Relaxed structures: Pm-3m MgAg(110) on F-43m VFeSb(110)

3 cells of MgAg(110) on 2 of VFeSb(110), with [1-11] along [001]; the film is strained by +0.8% and +0.8% in the plane and −0.4% along its normal. The learned potential PET-MAD placed the film on the substrate, for up to three pairs of terminations. DFT then relaxed up to 6 Å on each side of the interface, with the rest of the substrate held and the rest of the film rigid, and the same atoms of each slab alone.

The interface (15 Ag, 22 Fe, 15 Mg, 22 Sb and 22 V atoms), relaxed in r2SCAN+rVV10:
96
Lattice="0 5.7383 0 -8.1151 0 0 0 0 46.08" pbc="T T F"
Sb -4.058 2.68 7
Sb -0.001 2.68 7
Fe -6.086 4.205 7.426
Fe -2.029 4.205 7.426
V -4.059 5.588 7.424
V -0.002 5.588 7.424
V -6.086 2.849 9.125
V -2.029 2.849 9.125
Fe -4.059 1.352 9.205
Fe -0.002 1.352 9.205
Sb -6.088 5.712 9.337
Sb -2.03 5.712 9.337
Sb -4.059 2.826 11.225
Sb -0.002 2.826 11.225
Fe -6.089 4.268 11.338
Fe -2.031 4.268 11.338
V -4.057 5.696 11.321
V 0.001 5.696 11.321
Sb -6.086 0 13.301
Sb -2.029 0 13.301
Fe -4.058 1.435 13.301
Fe 0 1.435 13.301
V -6.086 2.869 13.301
V -2.029 2.869 13.301
V -4.058 0 15.33
V 0 0 15.33
Sb -4.058 2.869 15.33
Sb 0 2.869 15.33
Fe -6.086 4.304 15.33
Fe -2.029 4.304 15.33
Sb -6.086 0 17.359
Sb -2.029 0 17.359
Fe -4.058 1.435 17.359
Fe 0 1.435 17.359
V -6.086 2.869 17.359
V -2.029 2.869 17.359
V -4.058 0 19.387
V 0 0 19.387
Sb -4.058 2.869 19.387
Sb 0 2.869 19.387
Fe -6.086 4.304 19.387
Fe -2.029 4.304 19.387
Sb -6.086 0 21.416
Sb -2.029 0 21.416
Fe -4.058 1.435 21.416
Fe 0 1.435 21.416
V -6.086 2.869 21.416
V -2.029 2.869 21.416
V -4.06 0.006 23.428
V -0.004 0.007 23.44
Sb -4.049 2.874 23.442
Sb -0.003 2.88 23.441
Fe -2.031 4.312 23.441
Fe -6.078 4.303 23.452
Sb -2.058 0.018 25.446
Fe -0.004 1.411 25.442
Sb -6.074 0.023 25.458
Fe -4.068 1.452 25.474
V -6.075 2.892 25.479
V -2.024 2.881 25.505
V -0.037 5.587 27.338
V -4.057 5.694 27.444
Sb -8.042 2.759 27.518
Sb -4.076 2.821 27.539
Fe -2.01 4.319 27.47
Fe -6.063 4.449 27.553
Mg -6.763 0.636 29.645
Mg -1.641 2.668 29.774
Ag -1.559 5.575 29.782
Mg -4.232 4.41 29.943
Ag -4.131 1.445 29.983
Ag -6.932 3.566 30.011
Ag -0.177 1.604 31.969
Mg -2.848 0.553 32.231
Mg -5.603 2.522 32.204
Ag -2.903 3.379 32.19
Mg -0.232 4.485 32.176
Ag -5.623 5.44 32.175
Mg -6.943 0.608 34.521
Ag -4.238 1.564 34.521
Mg -1.533 2.52 34.521
Ag -6.943 3.477 34.521
Mg -4.238 4.433 34.521
Ag -1.533 5.389 34.521
Mg -2.885 0.606 36.773
Ag -0.181 1.565 36.847
Mg -5.59 2.519 36.773
Ag -2.886 3.478 36.847
Mg -0.18 4.432 36.773
Ag -5.591 5.391 36.847
Ag -4.233 1.57 38.975
Ag -6.938 3.482 38.975
Ag -1.528 5.395 38.975
Mg -6.94 0.612 39.18
Mg -1.53 2.525 39.18
Mg -4.235 4.438 39.18

The strained slab of Pm-3m MgAg(110) alone (15 Ag and 15 Mg atoms), relaxed in r2SCAN+rVV10:
30
Lattice="0 5.7383 0 -8.1151 0 0 0 0 22.4" pbc="T T F"
Mg -6.94 0.602 6.449
Mg -1.529 2.516 6.446
Mg -4.236 4.423 6.446
Ag -4.231 1.552 6.67
Ag -6.941 3.471 6.671
Ag -1.534 5.386 6.67
Ag -0.18 1.556 8.845
Ag -2.885 3.467 8.845
Ag -5.589 5.378 8.843
Mg -2.885 0.598 8.894
Mg -5.59 2.509 8.89
Mg -0.18 4.425 8.891
Mg -6.945 0.596 11.205
Ag -4.24 1.552 11.205
Mg -1.535 2.508 11.205
Ag -6.945 3.465 11.205
Mg -4.24 4.421 11.205
Ag -1.535 5.377 11.205
Mg -2.887 0.594 13.458
Ag -0.183 1.553 13.531
Mg -5.592 2.507 13.458
Ag -2.888 3.466 13.531
Mg -0.182 4.42 13.458
Ag -5.593 5.379 13.531
Ag -4.235 1.558 15.66
Ag -6.94 3.47 15.66
Ag -1.53 5.383 15.66
Mg -6.942 0.6 15.864
Mg -1.532 2.513 15.864
Mg -4.237 4.426 15.864
